Relaxed surfaces of CsGaSi9Zr6Te2 (P-4m2)

Miller indices refer to the conventional cell with roughly a = 3.7 Å, c = 27.3 Å. A slab's termination, or an adsorbate's site, needn't be the most stable one. Unless it was free, the lattice is the bulk crystal's, which may come from another functional.

A (001) slab (2 Cs, 2 Ga, 18 Si, 4 Te and 12 Zr atoms), relaxed in r2SCAN+rVV10:
38
Lattice="5.2368 0 0 0 5.2368 0 0 0 43.7321" pbc="T T F"
Cs 2.618 0 8.267
Te 0 0 10.978
Te 2.618 2.618 10.978
Zr 2.618 0 12.434
Zr 0 2.618 12.405
Si 1.308 1.311 14.495
Si 3.929 1.311 14.496
Si 1.307 3.926 14.496
Si 3.929 3.926 14.495
Zr 0 0 16.643
Zr 2.618 2.618 16.643
Si 2.618 0 17.429
Si 0 2.618 17.433
Si 1.31 1.308 18.997
Si 3.927 3.928 18.997
Zr 3.928 1.309 19.668
Zr 1.309 3.928 19.668
Ga 0 0 21.866
Si 2.618 0 21.866
Si 0 2.618 21.866
Ga 2.618 2.618 21.866
Zr 1.309 1.309 24.064
Zr 3.928 3.928 24.064
Si 3.928 1.31 24.735
Si 1.308 3.927 24.735
Si 2.618 0 26.299
Si 0 2.618 26.303
Zr 0 0 27.089
Zr 2.618 2.618 27.089
Si 1.311 1.307 29.236
Si 3.926 1.308 29.237
Si 1.311 3.929 29.237
Si 3.926 3.929 29.236
Zr 2.618 0 31.328
Zr 0 2.618 31.298
Te 0 0 32.754
Te 2.618 2.618 32.754
Cs 0 2.618 35.465

A (111) slab (4 Cs, 4 Ga, 36 Si, 8 Te and 24 Zr atoms), relaxed in r2SCAN+rVV10 with the first 29 atoms held:
76
Lattice="5.2368 0 0 2.6184 27.4772 0 0 0 26.5094" pbc="T T F"
Zr 1.309 1.562 11.411
Si 3.928 2.222 11.474
Te 5.237 15.89 11.467
Zr 2.618 17.344 11.606
Si 1.309 6.703 11.903
Si 3.928 6.706 11.903
Zr 5.237 21.536 12.008
Si 2.618 22.318 12.082
Si 2.618 26.729 12.505
Ga 5.237 26.729 12.505
Si 5.237 3.662 12.927
Zr 2.618 4.444 13.002
Si 3.928 19.277 13.106
Si 6.546 19.274 13.106
Zr 5.237 8.636 13.403
Te 2.618 10.09 13.542
Si 6.546 23.758 13.535
Zr 3.928 24.418 13.599
Cs 5.237 12.865 13.808
Zr 3.928 1.313 14.017
Si 1.309 1.973 14.08
Te 2.618 15.64 14.073
Zr 5.237 17.094 14.213
Si 1.309 6.456 14.51
Si 3.928 6.454 14.509
Zr 2.618 21.287 14.614
Si 5.237 22.068 14.689
Ga 2.618 26.479 15.111
Si 5.237 26.479 15.111
Cs 5.242 13.347 7.472
Te 2.625 10.138 7.818
Si 6.616 24.018 8.198
Zr 5.245 8.999 8.508
Te 2.63 16.517 8.456
Zr 3.978 24.861 8.502
Si 1.295 2.597 8.788
Zr 3.901 1.806 8.904
Zr 5.245 17.626 9.241
Si 5.209 22.516 9.308
Si 1.324 6.871 9.435
Si 3.928 6.862 9.444
Zr 2.602 21.791 9.505
Si 5.243 26.972 9.782
Ga 2.627 26.957 9.922
Si 2.659 3.972 10.121
Zr 5.272 4.631 10.414
Si 3.95 19.55 10.493
Si 6.541 19.544 10.546
Cs 2.619 13.201 10.718
Zr 2.621 8.895 10.794
Te 5.24 10.466 10.905
Si 3.948 23.947 10.954
Zr 6.545 24.626 10.979
Si 2.623 3.345 15.507
Si 3.99 19.062 15.523
Zr 5.216 4.149 15.595
Si 6.473 19.05 15.649
Zr 2.614 8.37 15.951
Zr 6.656 24.181 16.201
Te 5.234 9.812 16.339
Si 4.079 23.641 16.398
Zr 1.25 1.064 16.666
Zr 2.581 17.001 16.733
Te 5.205 15.53 16.908
Si 3.854 1.69 16.965
Si 1.301 6.204 16.961
Si 3.874 6.185 16.978
Zr 5.376 21.064 17.128
Cs 2.606 12.564 17.356
Si 2.691 22.155 17.55
Si 2.953 26.039 17.533
Si 2.953 19.851 17.557
Ga 5.719 26.627 17.589
Zr 2.572 3.95 18.022
Si 6.298 18.678 18.139
Si 5.201 3.085 18.248

A (113) slab (5 Cs, 5 Ga, 45 Si, 10 Te and 30 Zr atoms), relaxed in r2SCAN+rVV10 with the first 41 atoms held:
95
Lattice="5.2368 0 0 2.6184 28.4577 0 0 0 30.1713" pbc="T T F"
Te 5.237 9.02 12.489
Si 6.546 23.18 12.469
Zr 3.928 23.817 12.652
Si 1.309 5.268 12.774
Si 3.928 5.27 12.774
Zr 2.618 20.553 13.077
Si 5.237 2.091 13.223
Cs 2.618 11.699 13.259
Si 5.237 21.308 13.294
Zr 2.618 2.845 13.44
Si 3.928 18.128 13.743
Si 6.546 18.131 13.743
Zr 6.546 28.039 13.865
Si 1.309 0.218 14.048
Te 5.237 14.378 14.028
Zr 2.618 15.783 14.431
Ga 2.618 25.567 14.517
Si 5.237 25.567 14.517
Zr 5.237 6.893 14.603
Te 2.618 8.297 15.006
Si 3.928 22.458 14.986
Zr 6.546 23.095 15.169
Si 1.309 4.547 15.291
Si 3.928 4.545 15.29
Zr 5.237 19.83 15.594
Si 2.618 1.368 15.74
Cs 5.237 10.976 15.775
Si 2.618 20.585 15.81
Zr 5.237 2.123 15.957
Si 3.928 17.408 16.26
Si 6.546 17.405 16.259
Zr 3.928 27.316 16.381
Te 2.618 13.656 16.545
Si 6.546 27.953 16.564
Zr 5.237 15.06 16.948
Si 2.618 24.844 17.034
Ga 5.237 24.844 17.034
Zr 2.618 6.17 17.119
Te 5.237 7.574 17.522
Si 6.546 21.735 17.503
Zr 3.928 22.372 17.686
Si 5.245 3.596 8.076
Zr 2.639 4.257 8.592
Zr 3.929 1.157 8.888
Si 1.326 1.839 8.852
Te 2.626 9.428 9.442
Si 5.792 27.112 9.559
Si 3.961 23.578 9.705
Ga 3.617 26.056 9.707
Zr 5.244 8.164 9.793
Cs 5.243 12.613 9.828
Zr 6.525 24.518 10.196
Si 1.308 5.918 10.315
Si 3.952 5.922 10.327
Si 2.521 22.033 10.64
Zr 5.176 21.254 10.714
Si 2.637 2.727 10.753
Zr 5.271 3.509 10.952
Zr 1.311 0.27 11.26
Te 2.623 15.121 11.325
Si 3.952 18.801 11.344
Si 6.483 18.823 11.326
Si 3.936 0.836 11.5
Zr 5.241 16.5 11.979
Ga 5.293 26.292 12.025
Zr 2.621 7.609 12.096
Si 2.609 26.269 12.057
Si 1.291 3.836 17.718
Si 3.917 3.821 17.726
Zr 2.625 19.128 18.12
Si 5.219 19.925 18.289
Zr 2.542 1.365 18.389
Si 5.133 0.853 18.661
Cs 2.62 10.141 18.724
Si 3.936 16.718 18.733
Si 6.545 16.714 18.74
Zr 6.508 26.651 18.839
Te 5.242 12.845 19.07
Si 3.885 27.481 19.228
Zr 2.629 14.372 19.461
Si 5.721 24.05 19.485
Ga 3.482 24.967 19.47
Zr 5.206 5.358 19.566
Si 3.939 3.026 20.032
Si 1.234 3.052 20.018
Zr 6.53 21.535 20.129
Si 3.917 20.865 20.187
Te 2.595 6.704 20.286
Zr 5.241 18.442 20.508
Si 2.607 19.09 20.984
Si 3.942 16.1 21.151
Si 6.55 16.093 21.15
Zr 5.244 13.829 21.708
Cs 5.226 9.259 21.923
Te 2.624 12.573 22.134

A (112) slab (4 Cs, 4 Ga, 36 Si, 8 Te and 24 Zr atoms), relaxed in r2SCAN+rVV10 with the first 32 atoms held:
76
Lattice="5.2368 0 0 0 27.8489 0 0 0 26.7174" pbc="T T F"
Zr 0 20.756 11.604
Zr 3.928 0.433 11.712
Si 1.309 1.085 11.837
Zr 0 7.782 11.786
Si 2.618 21.527 11.752
Te 2.618 9.217 12.061
Si 1.309 18.401 12.486
Si 3.928 18.404 12.487
Cs 0 11.955 12.585
Ga 0 25.879 12.585
Si 2.618 25.879 12.585
Si 1.309 5.509 12.684
Si 3.928 5.506 12.683
Te 2.618 14.693 13.109
Si 1.309 22.825 13.333
Si 2.618 2.383 13.418
Zr 0 16.128 13.384
Zr 3.928 23.477 13.458
Zr 0 3.154 13.566
Zr 2.618 20.264 14.176
Si 0 21.035 14.324
Zr 1.309 27.79 14.284
Si 3.928 0.592 14.409
Zr 2.618 7.29 14.358
Te 0 8.725 14.633
Si 1.309 17.912 15.059
Si 3.928 17.909 15.058
Cs 2.618 11.463 15.157
Si 0 25.387 15.157
Ga 2.618 25.387 15.157
Si 1.309 5.014 15.255
Si 3.928 5.016 15.256
Si 1.361 23.588 8.045
Si 2.606 3.31 8.161
Zr 3.97 24.389 8.416
Zr 0.004 4.086 8.599
Te 0.006 9.343 8.972
Si 5.201 21.987 9.018
Si 3.949 1.666 9.131
Cs 2.623 12.539 9.077
Zr 1.316 0.982 9.22
Zr 2.596 21.246 9.182
Zr 2.625 8.121 9.447
Si 0 26.382 9.856
Si 3.885 18.86 10.027
Ga 2.612 26.354 10.026
Si 1.352 18.864 10.051
Si 1.331 5.928 10.186
Si 3.92 5.925 10.168
Te 0.004 15.181 10.347
Si 3.945 23.259 10.776
Si 5.232 2.839 10.903
Zr 2.623 16.615 10.876
Zr 1.301 23.934 10.869
Zr 2.639 3.588 11.022
Te 0.001 14.112 15.715
Zr 2.62 15.641 15.969
Zr 2.547 2.585 16.106
Zr 1.36 22.973 16.05
Si 3.977 22.329 16.197
Si 5.14 1.958 16.326
Zr 0.018 19.834 16.678
Zr 3.898 27.271 16.808
Zr 5.219 6.725 16.906
Si 2.629 20.559 17.002
Si 1.291 0.235 17.141
Te 2.605 8.195 17.401
Si 1.303 17.531 17.497
Si 3.935 17.536 17.494
Si 3.124 24.645 17.471
Si 3.933 4.426 17.593
Si 1.27 4.459 17.601
Ga 0.864 25.58 17.571
Zr 5.233 15.329 18.255
Cs 5.229 10.897 18.647
Te 2.615 14.165 18.799

A (112) slab (4 Cs, 4 Ga, 36 Si, 8 Te and 24 Zr atoms), relaxed in r2SCAN+rVV10 with the first 30 atoms held:
76
Lattice="5.2368 0 0 0 27.8489 0 0 0 26.0569" pbc="T T F"
Si 3.928 1.577 10.994
Te 0 9.71 11.218
Si 1.309 18.896 11.644
Si 3.928 18.894 11.644
Cs 2.618 12.447 11.743
Si 0 26.372 11.743
Ga 2.618 26.372 11.743
Si 1.309 5.998 11.841
Si 3.928 6.001 11.841
Te 0 15.185 12.267
Zr 2.618 16.62 12.541
Si 3.928 23.318 12.491
Si 0 2.875 12.576
Zr 1.309 23.969 12.616
Zr 2.618 3.646 12.723
Zr 0 20.756 13.333
Zr 3.928 0.433 13.441
Zr 0 7.782 13.515
Si 2.618 21.527 13.481
Si 1.309 1.085 13.566
Te 2.618 9.217 13.79
Si 1.309 18.401 14.216
Si 3.928 18.404 14.216
Cs 0 11.955 14.314
Ga 0 25.879 14.314
Si 2.618 25.879 14.314
Si 1.309 5.509 14.413
Si 3.928 5.506 14.413
Te 2.618 14.693 14.838
Si 1.309 22.825 15.063
Te 2.628 9.734 8.112
Si 1.344 2.284 8.339
Cs 0.002 12.979 8.261
Si 2.573 22.603 8.27
Zr 3.962 1.42 8.411
Zr 5.195 21.724 8.387
Zr 0.012 8.55 8.642
Si 1.252 19.394 9.208
Si 3.931 19.366 9.226
Ga 0.165 26.679 9.232
Si 2.794 26.891 9.219
Si 1.347 6.37 9.392
Si 3.918 6.356 9.396
Te 2.618 15.685 9.497
Si 1.228 23.936 9.643
Si 2.696 3.484 9.808
Zr 5.235 17.118 10.024
Zr 3.868 24.424 10.028
Zr 0.058 4.07 10.176
Zr 1.327 0.925 10.827
Zr 2.605 21.287 10.779
Zr 2.625 8.259 10.938
Si 0.017 22.084 10.945
Si 2.636 2.319 15.112
Zr 0.007 16.144 15.119
Zr 3.945 23.477 15.23
Zr 5.223 3.115 15.278
Zr 2.677 20.333 15.881
Zr 2.617 7.284 16.032
Zr 1.249 27.827 16.029
Si 0.077 20.918 16.249
Si 3.847 0.466 16.414
Te 5.236 8.717 16.56
Si 1.3 18.046 16.661
Si 3.965 18.032 16.665
Si 1.313 5.036 16.831
Si 3.87 5.008 16.848
Si 0.175 25.36 16.838
Ga 2.783 25.572 16.825
Zr 2.63 15.853 17.414
Zr 1.344 22.982 17.646
Zr 2.577 2.678 17.67
Si 3.962 22.118 17.718
Si 5.192 1.799 17.787
Cs 2.62 11.424 17.796
Te 0.009 14.669 17.945

A (110) slab (4 Cs, 4 Ga, 36 Si, 8 Te and 24 Zr atoms), relaxed in r2SCAN+rVV10 with the first 38 atoms held:
76
Lattice="5.2368 0 0 0 27.3521 0 0 0 25.5444" pbc="T T F"
Si 0 0 10.808
Ga 2.618 0 10.808
Si 0 4.431 10.808
Zr 2.618 5.216 10.808
Zr 0 9.428 10.808
Te 2.618 10.889 10.808
Cs 0 13.676 10.808
Te 2.618 16.464 10.808
Zr 0 17.924 10.808
Zr 2.618 22.136 10.808
Si 0 22.921 10.808
Zr 3.928 2.196 12.118
Si 1.309 2.859 12.118
Si 1.309 7.363 12.118
Si 3.928 7.361 12.118
Si 1.309 19.991 12.118
Si 3.928 19.989 12.118
Si 3.928 24.493 12.118
Zr 1.309 25.156 12.118
Ga 0 0 13.427
Si 2.618 0 13.427
Si 2.618 4.431 13.427
Zr 0 5.216 13.427
Zr 2.618 9.428 13.427
Te 0 10.889 13.427
Cs 2.618 13.676 13.427
Te 0 16.464 13.427
Zr 2.618 17.924 13.427
Zr 0 22.136 13.427
Si 2.618 22.921 13.427
Zr 1.309 2.196 14.736
Si 3.928 2.859 14.736
Si 1.309 7.361 14.736
Si 3.928 7.363 14.736
Si 1.309 19.989 14.736
Si 3.928 19.991 14.736
Si 1.309 24.493 14.736
Zr 3.928 25.156 14.736
Cs 2.618 13.676 7.341
Te 0.004 10.51 7.756
Te 5.233 16.842 7.756
Si 2.667 4.386 8.081
Si 2.57 22.966 8.081
Ga 0 0 8.302
Zr 0.046 5.21 8.332
Zr 5.191 22.142 8.332
Si 2.618 0 8.353
Zr 2.622 9.361 8.434
Zr 2.614 17.991 8.434
Si 4.015 2.802 9.2
Si 1.222 24.55 9.2
Zr 1.386 2.231 9.47
Si 3.919 7.322 9.542
Si 1.318 20.03 9.542
Zr 3.85 25.121 9.47
Si 1.341 7.335 9.553
Si 3.896 20.018 9.553
Ga 2.618 0 15.992
Zr 2.582 5.145 16.005
Zr 5.229 9.333 16.045
Zr 0.008 18.019 16.045
Zr 2.655 22.207 16.005
Si 0 0 16.19
Te 2.611 10.824 16.25
Te 2.626 16.528 16.25
Si 5.193 4.667 16.367
Si 0.044 22.685 16.367
Cs 0 13.676 17.041
Si 1.288 7.24 17.142
Si 3.949 20.112 17.142
Si 3.974 7.18 17.151
Si 1.263 20.173 17.151
Zr 3.96 2.262 17.26
Zr 1.277 25.09 17.26
Si 1.308 3.021 17.437
Si 3.929 24.331 17.437

A (103) slab (3 Cs, 3 Ga, 27 Si, 6 Te and 18 Zr atoms), relaxed in r2SCAN+rVV10 with the first 22 atoms held:
57
Lattice="3.703 0 0 0 29.522 0 0 0 26.6511" pbc="T T F"
Si 0 0.559 11.621
Si 1.851 5.426 11.599
Te 0 15.253 11.594
Si 1.851 2.015 12.212
Cs 1.851 11.974 12.26
Si 1.851 21.933 12.308
Ga 0 26.735 12.26
Te 0 8.695 12.927
Si 1.851 18.52 12.921
Zr 0 24.004 13.15
Zr 1.851 28.77 13.087
Si 0 4.732 13.316
Zr 0 20.509 13.728
Zr 1.851 15.91 13.859
Si 1.851 26.038 13.976
Zr 1.851 6.645 14.093
Zr 0 2.046 14.223
Si 0 17.825 14.637
Si 1.851 22.693 14.616
Si 1.851 4.033 15.03
Te 0 13.86 15.025
Si 0 28.687 15.052
Si 0 2.3 8.227
Cs 1.851 12.939 8.48
Si 1.851 3.668 8.64
Si 1.851 23.516 8.901
Ga 0 28.156 8.983
Te 0 9.992 9.388
Zr 1.851 0.735 9.644
Si 1.851 19.783 9.626
Zr 0 25.352 9.69
Si 0 6.068 10.048
Zr 0 21.934 10.284
Si 1.851 27.37 10.478
Zr 1.851 17.338 10.568
Zr 1.851 8.074 10.69
Zr 0 3.431 10.85
Si 0 19.252 11.186
Si 1.851 24.045 11.186
Si 1.851 0.611 15.656
Si 1.851 20.613 15.721
Ga 0 25.357 15.679
Si 1.851 17.164 16.346
Te 0 7.265 16.471
Cs 1.851 10.567 16.526
Zr 1.851 27.368 16.487
Zr 0 22.605 16.648
Si 0 3.293 16.749
Zr 0 19.176 17.089
Zr 1.851 14.551 17.302
Si 1.851 24.801 17.31
Zr 1.851 5.207 17.379
Zr 0 0.713 17.562
Si 0 16.593 17.896
Si 1.851 21.026 18.017
Si 1.851 2.69 18.277
Te 0 12.923 18.799

A (103) slab (3 Cs, 3 Ga, 27 Si, 6 Te and 18 Zr atoms), relaxed in r2SCAN+rVV10 with the first 25 atoms held:
57
Lattice="3.703 0 0 0 29.522 0 0 0 27.291" pbc="T T F"
Si 1.851 4.033 11.626
Te 0 13.86 11.621
Si 0 28.687 11.648
Si 1.851 0.622 12.239
Cs 1.851 10.581 12.287
Si 1.851 20.539 12.335
Ga 0 25.342 12.287
Si 1.851 17.126 12.947
Te 0 7.301 12.954
Zr 1.851 27.376 13.114
Zr 0 22.611 13.176
Si 0 3.338 13.343
Zr 0 19.115 13.755
Zr 1.851 14.517 13.886
Si 1.851 24.645 14.003
Zr 1.851 5.251 14.119
Zr 0 0.653 14.25
Si 1.851 21.3 14.642
Si 0 16.432 14.664
Si 1.851 2.639 15.057
Te 0 12.467 15.052
Si 0 27.294 15.078
Cs 1.851 9.187 15.718
Ga 0 23.948 15.718
Si 1.851 28.751 15.67
Te 0 15.41 8.165
Cs 1.851 12.078 8.31
Si 1.851 22.171 8.934
Ga 0 26.812 8.971
Te 0 8.647 9.446
Zr 0 23.999 9.714
Zr 1.851 28.757 9.718
Si 1.851 18.521 9.755
Si 0 4.649 10.066
Zr 1.851 15.874 10.341
Zr 0 20.561 10.339
Si 1.851 26.041 10.539
Zr 1.851 6.71 10.68
Zr 0 2.063 10.927
Si 0 17.823 11.206
Si 1.851 22.665 11.223
Si 1.851 19.219 15.744
Si 1.851 15.809 16.361
Te 0 5.916 16.509
Zr 1.851 26.004 16.51
Zr 0 21.227 16.716
Si 0 1.894 16.803
Zr 0 17.802 17.121
Zr 1.851 13.329 17.167
Si 1.851 23.357 17.349
Zr 1.851 3.815 17.413
Zr 0 28.726 17.677
Si 0 15.121 17.894
Si 1.851 19.613 18.044
Si 1.851 1.329 18.322
Si 0 25.714 18.622
Si 1.851 27.059 19.151

A (101) slab (3 Cs, 3 Ga, 27 Si, 6 Te and 18 Zr atoms), relaxed in r2SCAN+rVV10 with the first 21 atoms held:
57
Lattice="3.703 0 0 0 27.6016 0 0 0 27.1132" pbc="T T F"
Zr 1.851 1.182 11.584
Zr 1.851 17.017 11.86
Zr 0 4.176 11.989
Si 0 19.066 12.137
Si 1.851 6.301 12.277
Si 1.851 21.968 12.53
Te 0 9.797 12.75
Zr 0 24.184 12.83
Si 1.851 26.36 13.124
Si 0 1.591 13.508
Te 0 15.321 13.498
Si 1.851 3.149 13.719
Si 1.851 18.815 13.971
Si 0 6.055 14.112
Zr 0 20.942 14.259
Zr 1.851 8.1 14.389
Si 1.851 23.278 14.576
Cs 1.851 12.31 14.959
Ga 0 26.111 14.959
Zr 1.851 0.686 15.254
Zr 1.851 16.52 15.529
Zr 1.851 17.648 8.408
Zr 0 4.693 8.52
Si 0 19.576 8.637
Si 1.851 6.644 8.802
Si 1.851 22.702 8.818
Te 0 9.924 8.862
Zr 0 24.693 9.176
Si 1.851 26.756 9.535
Si 0 2.069 9.665
Te 0 15.865 9.7
Si 1.851 3.521 10.006
Si 1.851 19.39 10.328
Si 0 6.539 10.44
Cs 1.851 12.69 10.588
Zr 0 21.548 10.578
Zr 1.851 8.638 10.663
Si 1.851 23.814 10.907
Ga 0 26.615 11.264
Zr 0 3.63 15.652
Si 0 18.589 15.831
Si 1.851 5.759 15.914
Si 1.851 21.481 16.179
Zr 0 23.637 16.545
Te 0 9.454 16.663
Si 1.851 25.838 16.83
Si 0 1.148 17.195
Te 0 14.951 17.227
Si 1.851 18.453 17.454
Si 1.851 2.622 17.588
Si 0 5.617 17.604
Zr 1.851 7.555 17.807
Zr 0 20.488 17.832
Si 1.851 22.51 18.307
Ga 0 25.616 18.61
Zr 1.851 0.135 18.785
Cs 1.851 12.371 18.877

A (102) slab (3 Cs, 3 Ga, 27 Si, 6 Te and 18 Zr atoms), relaxed in r2SCAN+rVV10 with the first 22 atoms held:
57
Lattice="3.703 0 0 0 28.337 0 0 0 26.9663" pbc="T T F"
Si 0 19.781 11.628
Ga 0 27.369 11.764
Si 0 6.623 11.902
Zr 1.851 1.152 12.338
Zr 1.851 8.616 12.441
Si 1.851 22.608 12.393
Te 0 15.891 12.493
Zr 0 24.766 12.978
Zr 0 4.067 13.128
Si 1.851 19.294 13.414
Cs 1.851 12.717 13.551
Si 1.851 26.885 13.551
Si 1.851 6.137 13.688
Zr 0 21.366 13.975
Si 0 1.308 14.299
Te 0 9.542 14.61
Si 1.851 23.642 14.591
Si 1.851 2.826 14.71
Zr 1.851 16.818 14.662
Si 0 18.813 15.202
Ga 0 26.401 15.339
Si 0 5.656 15.476
Ga 0 0.084 8.276
Si 0 7.488 8.506
Zr 1.851 2.104 8.772
Si 1.851 23.818 8.821
Te 0 17.197 8.859
Zr 1.851 9.38 9.036
Cs 1.851 14.04 9.31
Zr 0 25.724 9.374
Zr 0 4.976 9.646
Si 1.851 27.844 9.937
Si 1.851 7.019 10.124
Si 1.851 20.308 10.095
Zr 0 22.396 10.413
Si 0 2.197 10.661
Te 0 10.637 10.879
Zr 1.851 17.768 11.006
Si 1.851 24.588 11.035
Si 1.851 3.73 11.13
Zr 1.851 0.197 15.901
Si 1.851 21.708 15.933
Zr 1.851 7.663 16.087
Te 0 14.807 16.23
Zr 0 23.816 16.646
Zr 0 3.052 16.682
Si 1.851 5.105 16.99
Si 1.851 18.403 16.961
Si 1.851 25.983 17.001
Zr 0 20.476 17.473
Cs 1.851 11.376 17.779
Si 0 0.265 17.999
Zr 1.851 16.056 18.089
Te 0 8.21 18.239
Si 1.851 22.381 18.17
Si 1.851 1.611 18.427
Si 0 17.929 18.585
